Relaxed structures: amorphous In50Sn29Al21 oxide

A learned potential made each cell by melting and quenching, and DFT then relaxed it at 0 K.

A cell of the glass, with its volume free (Al8In18O61Sn11), relaxed in r2SCAN+rVV10:
98
Lattice="10.6275 0 0 0 10.6275 0 0 0 10.6275" pbc="T T T"
O 1.399 3.69 0.098
O 0.804 0.49 0.383
O 3.143 7.992 0.439
O 6.737 2.778 0.571
O 9.06 4.318 0.577
O 3.991 2.191 1.027
O 0.218 6.49 0.967
O 5.844 8.916 1.201
O 3.416 5.241 1.322
O 6.094 5.644 1.254
In 5.245 0.321 1.377
Sn 5.057 3.899 1.381
O 8.15 7.377 1.35
Sn 1.456 5.022 1.61
Al 0.027 0.016 1.928
Sn 8.31 3.03 1.862
O 0.875 8.96 1.931
O 3.266 10.437 1.861
O 9.644 1.593 2.059
Sn 9.94 7.721 2.297
Sn 6.276 7.355 2.38
In 2.776 8.168 2.509
In 2.702 1.943 2.697
O 9.255 9.647 2.692
O 1.126 3.473 2.919
O 6.648 3.529 2.92
O 1.812 6.239 3.247
O 0.97 0.782 3.349
O 4.13 3.544 3.26
O 4.468 7.11 3.269
O 5.42 0.724 3.414
O 9.248 3.743 3.513
Al 10.359 2.206 3.697
O 6.636 8.837 3.759
O 7.143 6.363 4.007
In 3.673 5.388 4.171
O 10.015 6.958 4.183
O 3.087 9.354 4.307
Al 9.252 10.078 4.402
O 9.135 1.139 4.609
Sn 7.183 4.434 4.628
Sn 5.03 9.738 4.631
In 0.203 4.857 4.732
O 2.945 1.567 4.787
Al 1.874 10.571 4.796
In 5.091 2.25 4.872
O 0.303 9.562 4.911
Al 7.138 7.746 5.178
O 0.263 2.75 5.427
O 5.265 4.51 5.539
O 2.239 4.75 5.521
O 8.351 9.082 5.552
O 7.042 2.685 5.657
O 8.786 4.759 5.683
O 5.481 8.146 5.839
Sn 0.221 7.828 5.885
O 5.182 0.455 6.103
In 8.948 2.236 6.426
O 2.039 0.052 6.593
In 1.906 2.233 6.635
O 2.097 7.829 6.604
O 0.137 5.96 6.672
O 7.434 6.917 6.786
In 2.338 5.723 7.317
Al 8.552 9.404 7.289
O 9.282 0.371 7.514
Sn 8.798 5.513 7.505
Al 2.504 9.281 7.544
O 9.901 8.319 7.567
O 3.243 3.412 7.717
O 9.609 3.665 7.843
In 5.363 4.061 7.839
Sn 5.705 7.655 7.77
O 4.407 6.095 7.92
O 6.987 9.353 8.118
In 5.283 0.249 8.189
O 4.157 9.01 8.156
O 6.231 2.126 8.344
O 7.183 4.773 8.544
O 0.972 1.892 8.626
O 1.341 9.379 8.938
Sn 10.414 0.303 9.249
O 1.871 6.231 9.236
O 9.286 6.272 9.269
O 3.596 0.714 9.363
In 0.243 7.558 9.55
In 2.972 2.675 9.724
In 10.266 3.373 9.727
O 6.214 7.257 9.679
Al 7.197 1.841 9.776
O 8.951 1.676 9.891
O 4.602 4.205 9.933
In 3.888 6.302 10.121
O 9.45 9.273 10.091
O 6.467 0.289 10.272
In 7.62 5.696 10.419
In 7.382 8.972 10.384
In 2.59 9.949 10.582

A cell of the glass, with its volume free (Al8In20O64Sn11), relaxed in r2SCAN+rVV10:
103
Lattice="10.8689 0 0 0 10.8689 0 0 0 10.8689" pbc="T T T"
In 7.524 7.32 0.149
In 10.123 1.412 0.188
In 10.266 4.953 0.181
O 4.313 3.581 0.384
O 9.063 3.281 0.456
O 4.408 7.058 0.539
O 0.371 10.403 0.539
O 2.207 1.992 0.558
O 8.269 0.633 0.735
O 3.012 9.488 0.73
In 7.16 2.412 0.766
Al 4.057 1.947 1.041
In 5.31 5.227 1.04
O 0.982 7.523 0.985
O 9.035 8.564 1.065
O 6.267 9.204 1.246
O 1.453 4.722 1.442
O 5.569 1.27 1.721
O 6.793 6.699 2.007
Sn 8.089 10.015 1.972
O 10.759 1.947 2.122
O 9.945 5.679 2.135
O 6.609 3.842 2.165
Sn 1.617 2.939 2.382
In 4.908 7.948 2.437
In 1.54 9.388 2.399
In 8.061 5.213 2.693
Sn 1.014 6.364 2.734
O 3.518 2.462 2.761
O 4.367 5.496 2.948
O 2.81 7.77 3.032
Al 5.556 0.65 3.365
O 1.462 0.247 3.512
O 7 10.517 3.496
O 0.173 8.019 3.598
O 9.439 10.514 3.615
In 5.076 3.736 3.797
O 4.393 10.379 3.998
Sn 10.543 1.269 4.07
O 0.753 3.127 4.202
O 5.885 1.98 4.449
O 1.589 5.642 4.469
O 5.256 7.793 4.496
O 8.869 2.388 4.558
O 7.392 4.989 4.633
O 8.37 8.33 4.647
In 3.497 6.406 4.778
Al 8.107 10.084 4.883
In 2.74 0.418 5.163
Sn 10.274 7.901 5.456
Al 5.089 9.337 5.516
Sn 8.989 4.059 5.619
O 4.682 4.785 5.582
In 7.067 6.895 5.588
O 3.002 2.411 5.657
O 9.481 6.004 5.754
O 0.668 1.232 5.917
Al 1.319 3.072 5.921
O 6.554 10.323 5.874
In 7.079 1.547 6.115
O 0.579 9.281 6.275
O 3.617 9.85 6.347
O 8.809 0.099 6.352
O 10.613 3.55 6.752
O 5.904 8.189 6.82
O 3.101 6.987 6.912
O 7.805 3.292 7.038
Sn 4.076 3.51 7.019
O 2.153 4.291 7.086
O 8.951 8.158 7.128
O 5.447 2.055 7.25
O 0.393 6.625 7.501
In 10.592 0.069 7.552
O 7.386 6.007 7.589
In 2.259 8.938 7.581
Al 1.94 5.901 7.741
In 7.498 9.545 7.92
Sn 9.362 6.423 8.018
O 1.702 0 8.343
O 5.054 4.888 8.331
In 5.074 6.994 8.275
Al 10.367 3.328 8.488
O 3.567 2.538 8.735
Sn 7.005 4.302 8.703
O 6.139 10.862 8.822
O 9.136 4.553 8.874
Al 5.179 1.545 8.957
O 10.233 1.674 8.975
O 9.408 9.867 9.113
O 3.86 8.539 9.154
O 2.598 5.922 9.435
O 6.602 8.192 9.425
O 1.226 8.42 9.419
O 0.635 4.024 9.646
O 6.49 2.608 9.675
O 9.554 6.878 10.04
In 2.651 3.854 10.053
In 2.203 0.146 10.29
In 5.262 9.708 10.341
O 4.288 0.778 10.43
Sn 10.423 8.766 10.443
O 6.904 5.359 10.456
Sn 2.665 7.632 10.615

A cell of the glass, with its volume free (Al8In18O61Sn11), relaxed in r2SCAN+rVV10:
98
Lattice="10.7466 0 0 0 10.7466 0 0 0 10.7466" pbc="T T T"
Al 10.154 2.389 0.006
O 6.03 3.997 0.244
O 8.599 5.953 0.578
O 3.815 6.791 0.582
O 3.065 1.343 0.651
O 3.382 4.078 0.783
In 7.195 0.549 0.925
O 4.274 9.812 1.103
O 9.66 9.261 1.162
In 5.461 8.053 1.395
Al 2.387 5.879 1.467
In 1.785 2.864 1.591
In 0.943 9.198 1.638
O 5.485 1.667 1.661
O 10.579 2.22 1.718
O 7.091 9.347 1.868
O 6.451 6.217 2.009
In 5.113 4.641 2.089
Al 8.128 5.79 2.271
O 1.727 7.402 2.289
Sn 3.834 0.575 2.478
O 1.201 4.788 2.475
O 7.858 1.285 2.751
Sn 8.721 8.947 2.95
O 1.988 10.587 2.909
O 3.558 5.584 3.054
O 9.138 6.986 3.071
O 3.084 2.4 3.184
O 8.643 4.408 3.333
In 9.456 2.421 3.383
O 4.933 8.315 3.501
Al 6.346 1.748 3.562
O 5.858 3.502 3.621
O 10.553 9.325 3.61
O 5.313 0.274 3.899
In 10.597 5.67 3.938
In 3.079 7.522 3.914
In 2.54 4.084 4.344
O 7.659 9.337 4.635
Al 5.841 9.378 4.59
O 0.309 3.649 4.707
Sn 0.949 10.43 4.782
O 9.898 1.041 4.954
O 1.938 6.102 5.094
O 7.139 2.068 5.183
Sn 7.066 4.095 5.182
O 7.087 6.031 5.202
O 2.496 9.127 5.163
O 1.6 1.339 5.683
O 10.204 6.667 5.819
O 3.486 3.676 6.139
Sn 10.487 2.489 6.295
O 5.36 8.982 6.26
In 8.829 9.801 6.398
O 8.814 3.915 6.499
O 0.114 9.629 6.468
O 4.402 0.846 6.614
In 8.357 6.347 6.76
O 5.912 3.924 6.879
Sn 1.151 6.52 6.887
In 3.491 9.6 6.905
In 6.165 1.801 7.103
Sn 2.868 1.949 7.117
O 7.37 0.13 7.375
O 1.249 3.025 7.547
Al 4.373 4.591 7.512
O 8.012 8.192 7.551
O 2.737 5.534 7.9
O 2.032 8.033 7.867
O 9.566 1.96 7.982
O 0.185 5.297 8.179
O 2.357 0.201 8.266
In 6.293 9.118 8.254
Al 8.585 3.539 8.354
O 8.208 5.37 8.614
O 5.103 5.885 8.563
In 0.63 9.51 8.614
O 7.258 2.418 8.778
O 3.661 3.307 8.765
O 9.489 10.165 8.771
Al 8.333 0.825 8.898
O 4.281 9.015 8.906
Sn 1.708 4.168 9.132
In 3.498 7.059 9.307
O 4.899 1.023 9.482
O 10.233 7.685 9.485
O 7.153 10.338 9.835
O 9.559 3.812 9.927
In 6.665 5.712 9.997
Sn 10.021 5.795 9.961
Sn 3.436 10.51 10.094
O 6.615 7.781 10.186
In 8.585 8.757 10.177
O 1.114 2.662 10.281
O 1.723 9.5 10.461
O 8.869 1.27 10.591
Sn 4.609 2.642 10.584
O 1.342 5.619 10.587

A cell of the glass, with its volume free (Al8In20O64Sn11), relaxed in r2SCAN+rVV10:
103
Lattice="10.9775 0 0 0 10.9775 0 0 0 10.9775" pbc="T T T"
O 5.557 3.791 0.073
O 2.327 4.785 0.075
O 1.619 2.088 0.544
O 4.86 6.391 0.517
Sn 7.209 9.103 0.478
O 7.803 1.993 0.757
O 5.744 10.783 0.823
O 7.833 5.041 0.942
In 0.595 4.088 1.089
In 2.849 6.401 1.405
O 8.62 10.345 1.381
Al 8.253 3.477 1.617
Sn 5.874 5.112 1.644
Sn 6.006 1.602 1.721
O 4.071 2.091 1.662
O 0.776 6.045 1.834
O 0.671 9.094 1.931
O 2.985 10.405 2.202
Sn 2.119 1.283 2.329
O 9.841 3.479 2.251
O 6.517 8.504 2.294
O 6.714 3.351 2.594
O 4.09 4.917 2.629
O 0.182 0.948 2.831
In 10.013 10.089 2.832
O 3.386 7.894 2.881
O 1.57 3.387 2.978
In 4.868 9.637 2.953
O 9.162 7.893 3.11
Al 2.039 9.088 3.137
O 6.77 5.918 3.281
O 6.036 0.523 3.433
Al 7.483 7.516 3.399
In 10.724 6.584 3.479
O 3.048 1.696 4.072
In 10.672 2.907 4.072
Sn 3.32 3.732 4.054
O 1.201 7.86 4.242
O 1.882 10.19 4.598
O 10.283 4.965 4.702
In 6.686 4.548 4.837
O 5.121 3.161 4.889
O 4.587 9.035 4.921
O 9.983 10.053 4.89
O 7.259 7.798 5.113
Sn 6.183 1.418 5.23
O 7.857 2.681 5.182
In 3.502 7.236 5.217
O 2.662 5.192 5.254
O 0.342 1.752 5.638
Sn 2.245 0.914 5.729
O 5.099 5.818 5.945
Sn 0.769 9.023 5.905
Sn 8.558 9.079 5.917
O 4.341 0.438 6.045
O 6.853 10.475 6.017
O 10.153 7.756 6.187
O 7.742 5.302 6.528
Al 5.102 9.791 6.492
In 9.982 5.668 6.641
O 2.878 2.617 6.71
O 2.08 7.788 6.808
Sn 6.401 6.88 7.064
O 1.295 10.67 7.117
O 6.445 1.901 7.239
In 3.272 4.757 7.277
O 4.99 8.258 7.331
In 8.11 3.199 7.398
O 10.105 3.675 7.386
In 10.588 0.993 7.474
O 9.37 10.186 7.468
O 7.691 8.302 7.624
In 4.414 1.767 7.86
In 7.38 0.058 8.09
O 1.304 5.037 8.104
O 5.272 10.751 8.307
O 4.676 3.769 8.508
O 9.738 6.395 8.568
O 8.878 1.501 8.662
O 0.838 2.103 8.85
Al 0.237 3.779 8.769
O 3.646 6.34 8.769
In 1.701 6.994 8.815
In 9.249 8.443 8.98
O 6.216 6.168 9.052
O 7.637 3.974 9.229
O 0.298 8.487 9.313
Al 5.997 4.425 9.432
O 3.484 1.517 9.71
Al 4.855 7.071 9.831
O 7.968 10.148 9.866
Al 1.611 1.057 10.046
In 8.76 5.544 10.141
O 2.412 10.423 10.2
In 4.431 10.413 10.175
O 10.415 4.152 10.317
O 5.503 8.64 10.332
O 0.074 0.064 10.546
In 9.125 0.742 10.739
O 8.432 7.636 10.782
O 2.411 7.75 10.796
In 3.552 3.221 10.89
Sn 1.061 9.227 10.972

A cell of the glass, with its volume free (Al8In18O61Sn11), relaxed in r2SCAN+rVV10:
98
Lattice="10.5675 0 0 0 10.5675 0 0 0 10.5675" pbc="T T T"
Sn 1.928 9.384 0.014
O 1.848 5.737 0.091
O 4.91 3.234 0.167
In 6.623 6.161 0.184
Sn 0.162 6.755 0.367
O 9.933 4.892 0.51
Al 6.571 2.975 0.601
O 7.638 8.015 0.609
O 0.065 8.725 0.588
In 9.115 1.359 0.711
In 5.826 9.447 0.769
In 3.54 1.874 1.187
O 1.868 3.191 1.339
Al 3.787 6.835 1.417
O 2.452 7.989 1.528
O 2.141 0.248 1.563
O 7.459 10.536 1.599
O 9.939 0.153 2.062
O 9.188 2.932 2.06
In 8.888 8.881 2.078
O 4.812 0.304 2.191
O 3.916 5.28 2.25
O 4.988 8.024 2.194
O 6.421 2.675 2.34
Al 9.468 4.74 2.301
O 9.857 6.678 2.273
O 6.663 6.009 2.432
Al 0.882 0.235 2.802
In 3.442 9.398 2.996
Sn 2.311 4.401 3.147
Sn 6.562 0.801 3.221
O 3.687 2.815 3.181
O 0.363 4.438 3.296
In 5.616 4.415 3.369
O 1.447 9.379 3.693
O 8.398 4.564 3.862
Sn 6.146 7.462 3.894
O 6.955 9.35 3.891
O 2.241 6.35 3.952
In 0.508 7.411 4.011
O 9.505 8.74 4.027
In 9.849 2.653 4.084
O 0.694 1.153 4.277
O 8.131 1.357 4.565
O 4.462 8.552 4.677
O 5.088 6.033 4.935
O 5.526 1.026 4.952
Sn 3.798 2.246 5.145
O 3.006 0.359 5.163
O 5.462 3.512 5.234
O 2.365 3.714 5.201
In 8.559 9.864 5.423
Al 1.316 10.244 5.389
O 7.459 6.977 5.503
Sn 8.879 5.428 5.575
In 3.299 6.975 5.669
O 10.117 3.787 5.884
O 10.279 6.745 5.896
O 1.824 8.562 6.022
In 7.064 2.503 6.086
In 4.918 9.954 6.108
O 10.362 10.239 6.531
O 7.005 10.049 6.792
O 7.666 4.469 6.921
Sn 1.298 3.851 6.968
In 6.116 6.094 7.028
O 3.521 2.196 7.128
O 2.118 5.867 7.102
O 1.085 1.818 7.421
O 4.616 7.626 7.434
In 0.819 7.624 7.53
O 8.647 1.83 7.599
O 3.752 10.187 7.756
O 6.02 2.058 7.899
Al 10.306 0.778 8.126
Al 2.554 0.925 8.161
O 4.882 4.849 8.176
Sn 7.199 0.578 8.534
O 0.016 4.502 8.473
In 8.675 3.726 8.742
O 7.224 6.638 8.738
Sn 4.419 3.002 8.753
Al 4.204 8.811 8.76
O 2.476 3.895 8.855
In 3.248 5.962 8.961
O 10.053 7.233 9.039
O 2.432 7.994 9.02
O 1.231 10.475 8.991
In 8.261 8.336 9.134
O 8.992 10.297 9.074
O 6.212 9.48 9.239
O 3.318 1.531 9.657
O 10.235 2.208 9.749
O 7.317 1.694 10.24
Sn 0.949 3.801 10.241
O 7.427 4.292 10.387
O 4.63 6.706 10.43
O 3.948 9.503 10.39

A cell of the glass, with its volume free (Al8In20O64Sn11), relaxed in r2SCAN+rVV10:
103
Lattice="10.9116 0 0 0 10.9116 0 0 0 10.9116" pbc="T T T"
O 5.171 1.499 0.02
In 10.229 9.571 0.029
O 8.697 5.644 0.119
O 5.443 7.386 0.07
Sn 1.116 2.797 0.199
O 2.566 4.127 0.329
In 6.897 0.561 0.535
In 8.633 3.529 0.535
O 2.439 1.17 0.776
In 4.579 3.423 0.76
O 2.519 7.222 0.763
O 8.608 10.345 1.115
O 6.643 4.049 1.199
Sn 4.122 8.467 1.188
In 6.372 6.094 1.409
O 0.201 10.909 1.414
O 10.435 2.558 1.498
Sn 9.918 6.564 1.51
O 0.545 5.356 1.635
Al 2.341 5.49 1.724
O 4.19 5.276 1.92
O 7.886 1.928 2.126
O 10.437 8.398 2.146
O 6.054 10.342 2.131
O 8.015 7.234 2.152
Sn 1.901 0.036 2.395
Sn 9.547 0.842 2.405
O 3.443 9.756 2.565
O 9.091 4.902 2.73
O 5.26 7.673 2.683
O 4.73 2.501 2.759
O 1.945 3.681 2.834
In 7.535 9.125 2.799
In 10.814 3.79 3.255
In 6.773 3.261 3.368
O 2.394 6.423 3.389
In 4.929 0.409 3.528
O 6.339 5.344 3.636
O 9.099 10.261 3.722
Sn 4.4 6.206 3.82
O 2.782 0.987 3.925
Al 10.432 9.035 3.879
O 1.072 9.867 3.925
O 10.561 1.711 3.953
Sn 3.234 2.962 4.09
In 8.174 6.164 4.167
O 10.141 7.401 4.563
O 6.212 1.654 4.706
O 7.305 8.191 4.748
O 4.097 4.565 4.906
In 1.113 6.536 5.01
O 10.9 4.712 5.109
O 8.197 3.345 5.175
O 4.537 10.335 5.319
O 4.2 7.35 5.438
In 2.526 10.028 5.433
In 10.259 0.781 5.756
O 10.196 9.608 5.915
O 2.878 2.758 6.025
In 5.622 8.744 5.969
O 8.384 5.985 6.227
In 8.789 8.092 6.348
O 1.88 8.275 6.449
Sn 6.933 2.285 6.455
Sn 9.505 4.273 6.506
O 2.274 5.709 6.528
Al 3.653 4.314 6.715
O 1.282 0.195 6.792
O 8.415 0.895 6.813
O 5.375 3.479 6.939
O 10.589 2.52 7.072
Al 3.338 7.162 7.152
O 7.164 9.082 7.383
O 4.49 5.743 7.609
In 1.93 1.991 7.703
O 4.413 8.479 7.763
In 0.451 9.335 7.759
O 7.95 3.703 7.851
O 10.627 5.289 7.912
O 6.208 1.153 8.072
Al 1.472 5.332 8.102
O 9.789 8.022 8.151
O 2.472 3.916 8.265
Sn 6.165 4.825 8.258
Sn 7.734 10.728 8.395
O 7.142 6.462 8.823
O 2.041 6.861 8.803
O 3.475 1.067 8.878
In 9.872 1.942 8.981
O 9.695 10.621 9.01
Al 5.026 1.861 9.204
In 9.31 6.322 9.185
In 5.86 8.222 9.169
O 1.008 1.391 9.599
O 5.277 3.626 9.582
O 1.319 9.513 9.81
O 6.858 9.898 9.955
Al 2.63 0.093 10.143
O 10.452 3.64 10.092
O 8.179 1.811 10.19
Al 1.604 7.726 10.253
O 10.72 7.462 10.61
O 3.759 9.699 10.61
